Relaxed point defects in Ca2Te3O8 (C2/c)

Each is one defect in a periodic cell, named by the atoms that it adds and removes. Nearby atoms may have rearranged, and its site needn't be the most stable one. Unless it was free, the lattice is the bulk crystal's, which may come from another functional.

Te in place of one O atom (Ca12O47Te19, charge -2), loosely relaxed in r2SCAN:
78
Lattice="6.7583 -8.6614 0.109 6.7583 8.6614 0.109 -1.5407 0 12.339" pbc="T T T"
O 3.48 0.081 0.336
O 10.117 -2.813 0.495
O 10.197 2.95 0.454
Te 1.827 0.927 0.705
Te 8.482 -1.943 0.892
Te 8.608 3.882 0.857
O 1.331 -0.729 1.551
Ca 3.434 -1.791 1.821
O 12.305 0.367 1.769
O 5.548 3.293 1.837
O 8.056 -3.525 1.92
O 5.651 -2.299 1.912
O 8.099 2.331 1.919
Ca 3.369 3.919 1.86
Ca 10.16 1.039 1.962
O 2.341 1.836 2.268
O 9.198 4.825 2.346
O 8.984 -0.93 2.363
Te 6.352 7.868 2.961
Te 6.267 -3.604 3.105
Te 6.352 2.21 3.105
O 3.444 -0.883 3.965
O 3.519 4.868 3.965
O 10.222 1.903 4.079
O 4.501 -3.387 4.247
O 4.589 2.35 4.303
O 7.051 3.421 4.314
O 7.087 -2.578 4.405
O 11.273 -0.601 4.384
Ca 2.516 1.152 4.423
Ca 9.182 -1.74 4.524
Ca 9.251 3.935 4.494
Te 4.086 -1.889 5.4
Te 4.276 3.944 5.389
Te 6.588 -6.416 5.491
Te 10.953 0.949 5.521
O 2.531 -2.833 5.877
O 8.753 0.064 6.017
O 2.735 3.026 5.973
O 2.644 -0.121 6.582
O 9.315 2.744 6.579
O 9.574 -2.952 6.685
Te 7.861 1.596 7.011
Te 7.936 -3.857 7.096
Te 1.015 -0.958 7.12
Ca 2.698 -4.094 7.979
O 4.862 -3.251 8.05
Ca 2.769 1.818 8.069
O 4.909 2.481 8.115
O 7.471 -2.326 8.238
Ca 9.584 -1.13 8.181
O 7.483 3.3 8.342
O 11.81 -0.587 8.419
O 0.808 0.432 8.427
O 1.606 -2.112 8.454
O 8.461 -4.852 8.573
O 8.545 0.828 8.575
Te 5.688 -2.208 9.339
Te 5.796 3.558 9.336
Te 5.661 -8.011 9.548
O 2.987 -4.892 10.145
O 3.009 0.92 10.175
O 9.611 -1.956 10.323
Ca 1.86 -1.046 10.529
O 6.35 -3.442 10.562
O 3.91 -2.297 10.561
Ca 8.566 1.792 10.64
O 3.897 3.508 10.598
Ca 8.584 -3.98 10.693
O -0.336 -0.43 10.75
O 6.362 2.387 10.688
O 10.666 0.547 10.779
Te 3.488 -3.862 11.602
Te 3.511 1.959 11.642
Te 10.145 -1.014 11.854
O 1.846 -3.008 12.013
O 1.833 2.772 12.054
O 8.513 -0.108 12.159

Te in place of one O atom (Ca12O47Te19, charge -4), loosely relaxed in r2SCAN:
78
Lattice="6.7583 -8.6614 0.109 6.7583 8.6614 0.109 -1.5407 0 12.339" pbc="T T T"
O 10.188 -2.859 0.449
O 3.381 0.028 0.391
O 10.179 2.893 0.506
Te 1.716 0.826 0.819
Te 8.508 -2.066 0.872
Te 8.542 3.782 0.858
O 5.72 -2.466 1.71
O 1.275 -0.754 1.799
O 5.604 3.291 1.791
O 8.148 -3.629 1.877
O 8.046 2.22 1.882
Ca 3.408 3.871 1.862
Ca 3.471 -1.944 1.96
O 12.293 0.365 1.968
Ca 10.089 1.001 1.971
O 9.007 -1.01 2.33
O 2.308 1.85 2.262
O 9.004 4.782 2.353
Te 6.167 -3.687 3.086
Te 6.269 2.226 3.173
Te 6.244 7.913 3.175
O 4.462 -3.366 3.913
O 3.509 -0.788 3.889
O 3.726 5.03 3.851
O 10.179 1.98 4.083
O 0.307 0.444 4.181
O 4.539 2.511 4.208
O 7.08 -2.64 4.309
O 7.107 3.404 4.338
O 11.192 -0.535 4.353
Ca 9.162 -1.844 4.457
Ca 2.477 1.163 4.473
Ca 9.305 4.098 4.531
Te 4.274 4.192 5.416
Te 4.144 -1.536 5.497
Te 10.67 0.948 5.553
O 2.721 -2.711 5.908
O 9.03 0.016 5.918
O 2.702 3.154 5.865
O 3.546 0.071 6.373
O 10.013 -2.949 6.536
O 9.306 2.713 6.634
Te 6.301 -6.164 6.883
Te 8.083 -4.083 7.062
Te 7.661 1.892 7.14
Te 0.67 -0.669 7.584
Ca 2.933 1.616 7.93
Ca 2.691 -3.846 7.986
O 4.807 -3.009 8.146
Ca 9.411 -1.169 8.125
O 7.406 3.479 8.214
O 5.071 2.243 8.285
O 7.528 -2.549 8.443
O 2.237 3.835 8.419
O 11.115 0.082 8.548
O 8.196 0.835 8.57
O 1.365 -2.177 8.672
Te 5.67 3.564 9.442
Te 5.796 -2.216 9.472
Te 5.705 -8.076 9.623
O 2.938 -4.821 10.131
O 2.74 0.876 10.132
O 9.71 -1.901 10.311
Ca 8.619 -3.95 10.606
O 6.322 -3.581 10.645
O 3.943 3.376 10.644
O 3.939 -2.26 10.715
Ca 1.741 -1.226 10.655
Ca 8.689 1.781 10.674
O 6.539 2.546 10.721
O -0.555 -0.783 10.766
O 10.731 0.686 11.111
Te 3.512 -3.881 11.645
Te 3.344 1.814 11.632
Te 10.191 -0.994 11.88
O 1.79 2.783 12.021
O 1.855 -3.077 12.112
O 8.516 -0.144 12.176

Te in place of one O atom (Ca12O47Te19, charge +3, atomic moments summing to 0.8 μB), loosely relaxed in r2SCAN:
78
Lattice="6.7583 -8.6614 0.109 6.7583 8.6614 0.109 -1.5407 0 12.339" pbc="T T T"
O 3.394 0.107 0.425
Te 1.737 0.941 0.437
O 10.07 -2.815 0.529
O 10.206 2.951 0.469
Te 8.487 -1.841 0.947
Te 8.646 3.94 0.872
O 1.179 -0.518 1.613
Ca 3.423 -1.75 1.858
O 11.962 -0.246 1.901
Ca 10.082 1.1 1.937
O 5.586 3.336 1.869
Ca 3.409 3.971 1.905
O 8.156 2.418 2.012
O 8.071 -3.393 2.113
O 5.681 -2.141 2.061
O 8.993 -0.855 2.433
O 9.205 4.907 2.359
O 1.832 2.114 2.46
Te 6.688 -6.372 3.11
Te 6.384 2.225 3.126
Te 6.369 7.983 3.144
Te 6.389 -3.284 3.314
O 3.368 -0.934 4.009
O 3.679 4.91 3.981
O 10.722 2.053 4.059
O 4.583 2.356 4.29
O 4.651 -3.352 4.407
O 7.095 3.352 4.422
Ca 9.271 3.991 4.45
Ca 9.43 -1.759 4.524
Ca 2.664 1.147 4.502
O 7.206 -2.314 4.638
O 11.637 -0.466 4.671
Te 4.242 3.906 5.444
Te 4.019 -1.844 5.515
Te 10.954 1.128 5.682
O 2.51 -2.874 5.898
O 2.636 2.991 5.906
O 9.419 0.09 5.958
O 9.475 2.688 6.529
O 9.506 -3.027 6.64
O 2.388 -0.07 6.551
Te 7.875 -3.926 7.051
Te 7.85 1.805 7.1
Te 0.82 -0.941 7.194
O 4.82 -3.207 7.917
Ca 2.695 -3.999 8.033
O 7.418 -2.373 8.12
Ca 2.721 1.777 8.098
O 4.891 2.415 8.08
Ca 9.525 -1.201 8.179
O 7.457 3.362 8.152
O 0.586 0.552 8.389
O 8.396 -4.911 8.536
O 1.509 -2.036 8.507
O 8.565 0.873 8.536
O 11.772 -0.686 8.637
Te 5.647 -2.231 9.268
Te 5.646 3.542 9.337
Te 5.519 -7.947 9.617
O 2.916 -4.956 10.139
O 2.953 0.905 10.227
O 9.389 -2.03 10.283
O 3.84 -2.373 10.434
O 6.244 -3.518 10.466
Ca 1.901 -1.095 10.577
O 6.349 2.38 10.598
O 3.851 3.488 10.551
Ca 8.422 -4.081 10.663
Ca 8.529 1.728 10.691
O 10.618 0.439 10.888
O -0.225 -0.102 10.959
Te 3.487 -3.905 11.554
Te 3.522 1.95 11.656
Te 10.005 -1.212 11.827
O 1.869 -3.016 12.052
O 1.822 2.724 12.131
O 8.442 -0.197 12.216

Te in place of one O atom (Ca12O47Te19, charge +1, atomic moments summing to 0.7 μB), loosely relaxed in r2SCAN:
78
Lattice="6.7583 -8.6614 0.109 6.7583 8.6614 0.109 -1.5407 0 12.339" pbc="T T T"
O 3.437 0.077 0.389
O 10.096 -2.814 0.486
O 10.24 2.959 0.468
Te 1.847 1.02 0.684
Te 8.494 -1.873 0.929
Te 8.685 3.957 0.868
O 1.257 -0.58 1.685
O 11.997 -0.261 1.801
O 5.558 3.285 1.84
Ca 3.466 -1.743 1.88
Ca 10.121 1.073 1.937
O 8.138 2.407 1.926
Ca 3.417 3.985 1.892
O 8.101 -3.417 2.051
O 5.7 -2.117 2.068
O 2.365 1.868 2.333
O 8.998 -0.869 2.402
O 9.267 4.882 2.372
Te 6.433 2.272 3.126
Te 6.381 7.994 3.082
Te 6.358 -3.374 3.26
Te 6.747 -6.659 3.685
O 3.45 -0.941 4.029
O 3.679 4.905 3.986
O 10.212 1.95 4.093
O 7.09 3.537 4.311
O 4.703 2.386 4.394
O 4.607 -3.379 4.467
Ca 9.353 -1.761 4.51
Ca 2.813 1.144 4.528
Ca 9.267 4.045 4.507
O 7.171 -2.365 4.581
O 11.451 -0.482 4.577
Te 4.073 -1.862 5.538
Te 4.29 3.958 5.466
Te 10.835 1.067 5.606
O 2.494 -2.8 5.947
O 2.712 3.018 5.946
O 9.299 0.066 6.044
O 9.496 -2.996 6.64
O 2.509 -0.05 6.576
O 9.388 2.759 6.641
Te 7.886 -3.925 7.033
Te 0.891 -0.903 7.11
Te 7.785 1.86 7.144
O 4.788 -3.218 7.931
Ca 2.645 -3.962 8.052
O 7.377 -2.366 8.075
Ca 2.722 1.797 8.099
O 4.898 2.424 8.149
Ca 9.494 -1.151 8.17
O 0.591 0.621 8.235
O 7.399 3.411 8.234
O 8.414 -4.876 8.541
O 1.485 -1.982 8.489
O 11.741 -0.635 8.458
O 8.417 0.872 8.578
Te 5.638 -2.226 9.253
Te 5.627 3.574 9.405
Te 5.536 -7.975 9.535
O 2.919 -4.928 10.146
O 9.379 -2.044 10.244
O 2.935 0.894 10.207
O 6.243 -3.511 10.447
O 3.834 -2.342 10.436
Ca 1.818 -1.081 10.589
O 3.835 3.466 10.596
Ca 8.429 -4.074 10.676
Ca 8.538 1.745 10.708
O 6.359 2.437 10.675
O -0.298 -0.228 10.769
O 10.563 0.434 10.754
Te 3.504 -3.877 11.556
Te 3.485 1.902 11.671
Te 10.027 -1.183 11.765
O 1.882 -3.01 12.06
O 1.804 2.716 12.117
O 8.459 -0.183 12.176

Te in place of one O atom (Ca12O47Te19, charge +5, atomic moments summing to 0.7 μB), loosely relaxed in r2SCAN:
78
Lattice="6.7583 -8.6614 0.109 6.7583 8.6614 0.109 -1.5407 0 12.339" pbc="T T T"
O 10.227 -2.665 0.442
O 3.439 0.157 0.445
O 10.19 3.076 0.449
Te 8.594 -1.702 0.865
Te 1.856 1.113 0.905
Te 8.548 4.024 0.866
O 5.562 -2.668 1.735
O 5.689 3.403 1.805
Ca 3.574 4.098 1.843
Ca 3.48 -1.748 1.858
Ca 10.209 1.228 1.943
O 8.187 2.461 1.957
O 8.212 -3.256 2.07
O 12.45 0.629 2.055
O 1.503 -0.297 2.243
O 2.408 2.216 2.283
O 9.177 -0.785 2.36
O 9.078 5.022 2.351
Te 6.471 -3.664 2.957
Te 6.437 2.309 3.106
Te 6.302 8.18 3.264
O 4.088 -0.861 4.04
O 10.005 2.078 4.043
O 3.488 4.887 4.01
Ca 2.751 1.076 4.202
O 4.627 2.398 4.231
O 4.615 -3.6 4.324
O 6.769 -2.221 4.281
O 0.368 0.786 4.445
O 7.029 3.525 4.39
Ca 9.155 4.163 4.442
Ca 9.257 -1.766 4.458
O 11.33 -0.315 4.45
Te 4.935 -1.99 5.221
Te 4.169 3.863 5.402
Te 10.533 1.197 5.559
O 2.679 2.793 5.923
O 2.593 -2.62 5.989
O 9.226 -0.041 6.046
Te 6.646 -7.514 6.525
O 9.329 2.632 6.637
O 9.379 -3.082 6.728
Te 1.067 -1.89 6.812
O 1.539 0.055 6.84
Te 7.739 -3.94 7.174
Te 7.514 1.954 7.169
Ca 2.969 1.852 8.132
O 5.213 2.269 8.122
O 5.659 -8.228 8.243
Ca 2.951 -4.239 8.215
O 5.13 -3.652 8.177
Ca 9.302 -1.105 8.2
O 7.456 3.565 8.202
O 7.469 -2.49 8.409
O 8.17 -5.154 8.519
O 1.58 -2.254 8.511
O 8.106 0.861 8.548
Te 5.6 3.622 9.385
Te 5.551 -2.349 9.46
Te 5.534 -7.625 10.068
O 2.688 0.757 10.119
O 3.012 -5.221 10.225
O 3.728 3.229 10.241
O 9.673 -2.138 10.26
O 3.738 -2.634 10.382
O 10.525 0.385 10.502
Ca 8.435 -4.079 10.574
Ca 1.744 -1.251 10.609
O -0.385 -0.38 10.743
Ca 8.388 1.699 10.689
O 6.371 2.663 10.747
O 6.34 -3.286 10.856
Te 3.325 1.784 11.548
Te 3.369 -4.106 11.687
Te 10.067 -1.234 11.812
O 1.797 -3.071 12.036
O 1.768 2.764 12.002
O 8.526 -0.163 12.136

Te in place of one O atom (Ca12O47Te19, charge -1, atomic moments summing to 0.6 μB), loosely relaxed in r2SCAN:
78
Lattice="6.7583 -8.6614 0.109 6.7583 8.6614 0.109 -1.5407 0 12.339" pbc="T T T"
O 3.435 0.043 0.348
O 10.213 2.97 0.446
O 10.115 -2.789 0.465
Te 1.868 0.977 0.828
Te 8.463 -1.942 0.89
Te 8.643 3.939 0.854
O 1.34 -0.587 1.84
O 5.591 3.349 1.843
O 8.094 -3.523 1.936
O 5.687 -2.273 1.933
Ca 3.475 -1.769 1.865
O 12.215 0.269 1.887
O 8.119 2.39 1.912
Ca 3.43 3.979 1.865
Ca 10.102 1.061 1.951
O 2.573 1.868 2.307
O 9.239 4.864 2.349
O 8.973 -0.924 2.355
Te 6.284 -3.616 3.092
Te 6.405 2.294 3.132
Te 6.286 7.957 3.151
O 3.607 -0.907 4.01
O 3.597 4.905 3.97
O 10.122 1.884 4.097
O 4.557 -3.446 4.308
O 7.097 3.541 4.307
O 7.105 -2.632 4.435
O 4.71 2.433 4.396
Ca 9.182 -1.783 4.491
O 11.228 -0.613 4.508
Ca 2.803 1.152 4.477
Ca 9.28 3.978 4.49
Te 6.708 -6.705 4.915
Te 4.292 4.028 5.449
Te 4.177 -1.937 5.455
Te 10.779 0.959 5.579
O 2.567 -2.814 5.89
O 8.995 0.072 5.982
O 2.774 3.043 5.994
O 9.518 -3.003 6.644
O 2.703 -0.118 6.614
O 9.301 2.794 6.618
Te 7.912 -3.969 7.039
Te 1.035 -0.927 7.055
Te 7.806 1.742 7.098
Ca 2.662 -4.028 8.007
O 4.841 -3.335 8.004
O 7.416 -2.4 8.124
Ca 2.765 1.783 8.073
O 4.913 2.454 8.133
Ca 9.513 -1.167 8.15
O 0.729 0.491 8.315
O 7.44 3.301 8.316
O 1.562 -2.061 8.438
O 11.742 -0.623 8.372
O 8.426 -4.907 8.557
O 8.451 0.813 8.572
Te 5.661 -2.252 9.265
Te 5.707 3.557 9.389
Te 5.601 -8.037 9.49
O 2.93 -4.901 10.135
O 2.983 0.902 10.188
O 9.533 -2.009 10.279
O 6.319 -3.452 10.521
O 3.868 -2.324 10.479
Ca 1.809 -1.057 10.534
O 3.882 3.484 10.581
Ca 8.517 -4.029 10.672
O -0.373 -0.41 10.708
O 10.595 0.494 10.718
Ca 8.549 1.781 10.658
O 6.347 2.394 10.698
Te 3.479 -3.863 11.572
Te 3.496 1.93 11.652
Te 10.082 -1.065 11.794
O 1.848 -2.998 12.021
O 8.483 -0.116 12.149
O 1.834 2.762 12.06

Te in place of one O atom (Ca12O47Te19, charge -3, atomic moments summing to 0.6 μB), loosely relaxed in r2SCAN:
78
Lattice="6.7583 -8.6614 0.109 6.7583 8.6614 0.109 -1.5407 0 12.339" pbc="T T T"
O 3.583 0.156 0.349
O 10.071 -2.741 0.496
O 10.269 2.975 0.491
Te 8.375 -1.932 0.842
Te 1.936 0.997 0.849
Te 8.702 3.91 0.959
O 12.469 0.308 1.45
O 1.543 -0.595 1.777
O 8.072 -3.542 1.897
Ca 3.524 -1.755 1.87
O 5.611 3.317 1.874
Ca 3.459 4.033 1.873
O 5.704 -2.339 1.978
O 8.206 2.37 2.019
Ca 10.233 0.905 2.067
O 8.588 -0.813 2.291
O 2.585 1.915 2.36
O 9.366 4.842 2.421
Te 6.112 7.604 2.638
Te 6.368 -3.643 3.139
Te 6.449 2.309 3.184
O 11.048 -0.998 3.289
O 3.714 -0.943 4.045
O 3.536 4.889 3.995
O 10.172 1.763 4.188
O 7.109 3.632 4.279
O 4.651 -3.511 4.397
O 7.209 -2.645 4.452
Ca 9.239 -1.59 4.471
Ca 2.875 1.104 4.484
O 4.741 2.439 4.457
Ca 9.348 3.852 4.554
Te 6.689 -7.081 4.664
Te 4.233 -1.992 5.503
Te 4.252 4.041 5.472
Te 10.998 0.951 5.75
O 2.606 -2.831 5.902
O 2.732 3.028 5.984
O 8.625 0.148 6.117
O 9.487 -2.971 6.634
O 2.742 -0.091 6.634
O 9.007 2.882 6.63
Te 7.894 -3.946 7.017
Te 1.076 -0.908 7.066
Te 7.725 1.6 7.087
Ca 2.563 -4.079 8.034
O 4.769 -3.34 8.023
O 7.348 -2.387 8.061
Ca 9.476 -1.108 8.127
Ca 2.786 1.847 8.106
O 4.857 2.658 8.217
O 0.736 0.534 8.282
O 11.755 -0.644 8.421
O 1.615 -2.013 8.472
O 8.413 -4.854 8.555
O 7.424 3.32 8.621
O 8.4 0.813 8.654
Te 5.631 -2.27 9.264
Te 5.597 -8.014 9.499
Te 5.741 3.641 9.526
O 2.983 -4.893 10.18
O 9.428 -1.93 10.25
O 2.979 0.956 10.198
O 6.31 -3.496 10.48
O 3.901 -2.302 10.545
Ca 1.85 -1.016 10.566
Ca 8.528 -3.987 10.696
O -0.333 -0.364 10.709
O 10.591 0.544 10.692
Ca 8.472 1.83 10.665
O 3.821 3.544 10.675
O 6.237 2.4 10.86
Te 3.495 -3.86 11.622
Te 3.475 1.961 11.699
Te 10.075 -1.015 11.771
O 1.874 -2.968 12.046
O 1.811 2.81 12.11
O 8.471 -0.091 12.171

Te in place of one Ca atom (Ca11O48Te19, charge +4), loosely relaxed in r2SCAN:
78
Lattice="6.7583 -8.6614 0.109 6.7583 8.6614 0.109 -1.5407 0 12.339" pbc="T T T"
O 10.308 2.966 0.382
O 10.128 -2.757 0.467
O 3.49 0.025 0.481
Te 8.798 4.018 0.795
Te 1.932 0.925 0.963
Te 8.506 -1.852 1.074
O 5.629 3.19 1.829
O 1.456 -0.659 1.932
O 8.266 2.389 1.895
Ca 3.541 3.976 1.86
Ca 3.698 -1.803 1.968
Ca 10.345 1.146 1.95
O 5.987 -2.089 2.09
O 8.262 -3.437 2.163
O 12.543 0.495 2.168
O 9.377 4.86 2.342
O 9.229 -0.865 2.461
O 2.61 1.775 2.684
Te 6.632 2.132 2.954
Te 6.462 -3.427 3.297
Te 6.529 8.046 3.305
O 3.411 -0.597 4.003
O 3.855 4.79 3.974
O 10.302 2.025 4.101
O 4.566 -3.05 4.279
O 0.747 0.689 4.337
O 7.04 3.303 4.329
Ca 9.494 -1.805 4.55
Te 2.639 1.076 4.548
Ca 9.217 4.075 4.489
O 4.396 1.935 4.626
O 7.315 -2.525 4.67
O 11.693 -0.356 4.682
O 2.259 2.854 5.428
Te 4.046 3.757 5.479
Te 4.078 -1.751 5.604
Te 10.888 1.189 5.639
O 2.505 -2.685 5.879
O 9.491 0.012 6.071
O 2.598 0.297 6.278
O 9.436 -3.272 6.547
O 9.34 2.78 6.61
Te 7.68 -3.928 6.996
Te 7.713 1.891 7.089
Te 0.329 -0.858 7.3
O 4.684 -2.978 7.683
Ca 2.526 -3.869 7.996
O 7.353 -2.332 8.007
O 4.812 2.437 8.053
O 7.306 3.452 8.145
Ca 9.432 -1.132 8.2
Ca 2.673 1.75 8.169
O 0.588 0.705 8.307
O 8.301 -4.936 8.434
O 5.27 7.937 8.356
O 1.156 -1.979 8.491
O 8.324 0.871 8.515
Te 5.533 -2.167 9.161
Te 5.528 3.585 9.328
Te 5.477 -7.906 9.672
O 2.897 -5.005 10.021
O 6.079 -3.579 10.227
O 3.69 -2.406 10.202
O 9.286 -2.161 10.248
O 2.877 0.815 10.238
O 10.478 0.22 10.457
O 3.711 3.403 10.477
Ca 8.279 -4.186 10.615
Ca 1.722 -1.096 10.644
Ca 8.443 1.713 10.65
O 6.285 2.465 10.595
O -0.355 -0.061 10.937
Te 3.518 -3.94 11.398
Te 3.476 1.881 11.641
Te 9.935 -1.307 11.757
O 1.908 -3.07 12.021
O 8.537 -0.13 12.195
O 1.814 2.689 12.184

Te in place of one Ca atom (Ca11O48Te19, charge +2), loosely relaxed in r2SCAN:
78
Lattice="6.7583 -8.6614 0.109 6.7583 8.6614 0.109 -1.5407 0 12.339" pbc="T T T"
O 3.432 -0.009 0.364
O 10.047 -2.833 0.507
O 10.252 2.938 0.462
Te 1.79 0.815 0.644
Te 8.738 3.981 0.829
Te 8.45 -1.923 1.035
O 1.287 -0.758 1.643
O 5.562 3.295 1.839
Ca 3.566 -1.791 1.898
O 12.36 0.387 1.902
O 8.146 2.402 1.916
Ca 3.404 3.912 1.887
Ca 10.176 1.095 1.958
O 8.104 -3.491 2.132
O 5.804 -2.137 2.099
O 9.092 -0.915 2.449
O 2.526 1.655 2.428
O 9.283 4.873 2.366
Te 6.475 2.2 3.01
Te 6.327 7.873 3.006
Te 6.345 -3.427 3.325
O 3.313 -0.622 3.996
O 3.691 4.819 3.992
O 0.549 0.37 4.059
O 10.327 2.061 4.061
Te 2.46 1.084 4.265
O 7.017 3.375 4.338
O 4.487 -3.09 4.377
O 11.484 -0.441 4.421
O 4.444 2.164 4.385
Ca 9.223 4.069 4.509
O 7.218 -2.464 4.635
Ca 9.403 -1.808 4.564
Te 4.269 3.808 5.44
Te 10.949 1.105 5.516
Te 4.005 -1.74 5.668
O 2.445 -2.728 5.922
O 9.45 0.096 6.023
O 2.596 3.13 6.028
O 9.442 2.799 6.619
O 9.528 -2.947 6.685
O 2.498 -0.14 6.682
Te 7.95 -3.939 7.031
Te 7.862 1.86 7.125
Te 0.804 -0.913 7.182
O 4.694 -2.914 7.686
Ca 2.628 -3.938 8.048
O 7.38 -2.332 8.064
Ca 2.72 1.796 8.108
O 4.895 2.41 8.107
Ca 9.545 -1.14 8.196
O 7.411 3.408 8.192
O 0.613 0.591 8.368
O 1.344 -2.064 8.52
O 8.431 -4.855 8.575
O 11.813 -0.665 8.596
O 8.507 0.894 8.569
Te 5.661 -2.144 9.136
Te 5.62 3.572 9.354
Te 5.543 -7.949 9.63
O 2.971 -4.964 10.102
O 6.14 -3.559 10.239
O 2.949 0.88 10.204
O 3.795 -2.354 10.288
O 9.381 -2.034 10.298
Ca 1.832 -1.09 10.562
O 6.361 2.456 10.639
O 3.821 3.476 10.552
Ca 8.371 -4.071 10.683
Ca 8.531 1.75 10.708
O 10.578 0.426 10.804
O -0.273 -0.134 10.952
Te 3.577 -3.862 11.46
Te 3.482 1.928 11.642
Te 9.982 -1.164 11.82
O 1.939 -3.046 12.047
O 1.799 2.71 12.11
O 8.445 -0.148 12.219

Te in place of one Ca atom (Ca11O48Te19, charge +3, atomic moments summing to 0.9 μB), loosely relaxed in r2SCAN:
78
Lattice="6.7583 -8.6614 0.109 6.7583 8.6614 0.109 -1.5407 0 12.339" pbc="T T T"
O 3.468 -0.007 0.435
O 10.29 2.938 0.411
O 10.131 -2.798 0.481
Te 8.794 4.004 0.807
Te 1.908 0.915 0.893
Te 8.53 -1.881 1.04
O 1.413 -0.688 1.87
Ca 10.293 1.107 1.942
O 8.231 2.378 1.908
O 5.613 3.223 1.868
Ca 3.493 3.934 1.893
Ca 3.642 -1.788 1.969
O 12.481 0.44 2.04
O 8.21 -3.465 2.123
O 5.903 -2.13 2.081
O 9.348 4.856 2.358
O 9.211 -0.907 2.456
O 2.593 1.737 2.543
Te 6.602 2.14 2.98
Te 6.438 7.932 3.148
Te 6.446 -3.444 3.28
O 3.722 4.706 4.03
O 3.392 -0.617 4.068
O 10.329 2.03 4.07
O 4.566 -3.098 4.328
O 0.589 0.459 4.278
O 7.055 3.3 4.351
O 11.56 -0.443 4.534
Ca 9.243 4.05 4.505
O 7.293 -2.507 4.629
Ca 9.475 -1.841 4.565
Te 2.532 1.038 4.553
O 4.398 1.957 4.682
Te 4.156 3.736 5.545
Te 4.088 -1.803 5.642
Te 10.932 1.115 5.558
O 2.504 -2.728 5.89
O 2.42 2.97 5.909
O 9.454 0.058 6.033
O 2.378 0.154 6.381
O 9.392 2.81 6.62
O 9.479 -3.069 6.673
Te 7.798 -3.888 7.05
Te 0.508 -0.753 7.15
Te 7.801 1.879 7.09
O 4.681 -2.958 7.704
Ca 2.525 -3.848 8.02
O 4.794 2.478 8.046
O 7.334 -2.279 8.055
Ca 9.522 -1.135 8.19
O 0.53 0.825 8.193
Ca 2.642 1.824 8.154
O 7.333 3.43 8.158
O 5.242 7.993 8.286
O 1.313 -1.823 8.411
O 8.341 -4.84 8.55
O 8.422 0.881 8.524
Te 5.576 -2.132 9.161
Te 5.562 3.565 9.343
Te 5.495 -7.899 9.557
O 2.893 -4.971 10.047
O 3.7 -2.379 10.242
O 2.879 0.845 10.212
O 6.096 -3.53 10.263
O 9.36 -2.148 10.253
O 10.493 0.265 10.506
O 3.756 3.426 10.527
Ca 1.735 -1.089 10.615
O 6.293 2.387 10.571
Ca 8.31 -4.134 10.694
Ca 8.482 1.718 10.655
O -0.325 -0.078 10.803
Te 3.531 -3.904 11.416
Te 3.473 1.878 11.638
Te 9.993 -1.242 11.737
O 1.892 -3.081 12.039
O 8.521 -0.153 12.187
O 1.811 2.681 12.173

Te in place of one Ca atom (Ca11O48Te19, charge +1, atomic moments summing to 0.7 μB), loosely relaxed in r2SCAN:
78
Lattice="6.7583 -8.6614 0.109 6.7583 8.6614 0.109 -1.5407 0 12.339" pbc="T T T"
O 3.391 0.149 0.402
O 10.08 -2.757 0.487
O 10.232 3.012 0.471
Te 1.73 1.011 0.624
Te 8.674 3.998 0.853
Te 8.479 -1.862 1.005
O 1.283 -0.587 1.674
O 5.539 3.293 1.78
Ca 3.488 -1.739 1.866
Ca 10.165 1.153 1.95
O 8.129 2.434 1.915
Ca 3.387 4.006 1.857
O 12.362 0.523 1.953
O 8.102 -3.405 2.089
O 5.683 -2.191 2.168
O 2.075 2.057 2.24
O 9.115 -0.857 2.43
O 9.226 4.916 2.378
Te 6.401 2.235 3.037
Te 6.326 7.944 2.993
Te 6.327 -3.486 3.334
Te 2.51 0.913 4.017
O 3.706 4.907 3.959
O 3.302 -1.003 4.123
O 0.581 0.336 4.145
O 10.288 2.03 4.079
O 4.541 2.301 4.235
O 7.009 3.451 4.302
O 11.501 -0.432 4.439
O 4.581 -3.363 4.522
Ca 9.368 -1.782 4.541
Ca 9.224 4.046 4.508
O 7.21 -2.488 4.618
Te 4.276 3.858 5.383
Te 10.933 1.102 5.546
Te 4.062 -1.888 5.704
O 2.636 3.101 5.944
O 2.507 -2.888 6.027
O 9.436 0.069 6.022
O 9.422 2.731 6.642
O 9.513 -2.951 6.659
O 2.67 -0.315 6.787
Te 7.961 -3.972 7.027
Te 0.941 -1.044 7.146
Te 7.812 1.841 7.143
O 4.742 -3.096 7.868
Ca 2.753 1.733 8.019
Ca 2.65 -4.023 8.093
O 7.407 -2.41 8.127
Ca 9.523 -1.15 8.172
O 0.65 0.521 8.233
O 4.931 2.333 8.185
O 7.412 3.38 8.225
O 11.77 -0.656 8.424
O 8.48 -4.91 8.549
O 1.372 -2.142 8.574
O 8.43 0.852 8.581
Te 5.676 -2.204 9.232
Te 5.606 3.562 9.395
Te 5.589 -7.998 9.482
O 2.979 -4.908 10.179
O 2.882 0.92 10.184
O 9.457 -2.02 10.291
O 6.203 -3.554 10.393
O 3.857 -2.304 10.432
Ca 8.431 -4.044 10.65
Ca 1.821 -1.076 10.575
O 3.844 3.476 10.594
O 10.59 0.464 10.703
Ca 8.557 1.797 10.698
O 6.393 2.504 10.701
O -0.309 -0.259 10.761
Te 3.554 -3.825 11.57
Te 3.421 1.914 11.657
Te 10.04 -1.082 11.777
O 1.918 -2.968 12.076
O 1.763 2.77 12.081
O 8.493 -0.082 12.192
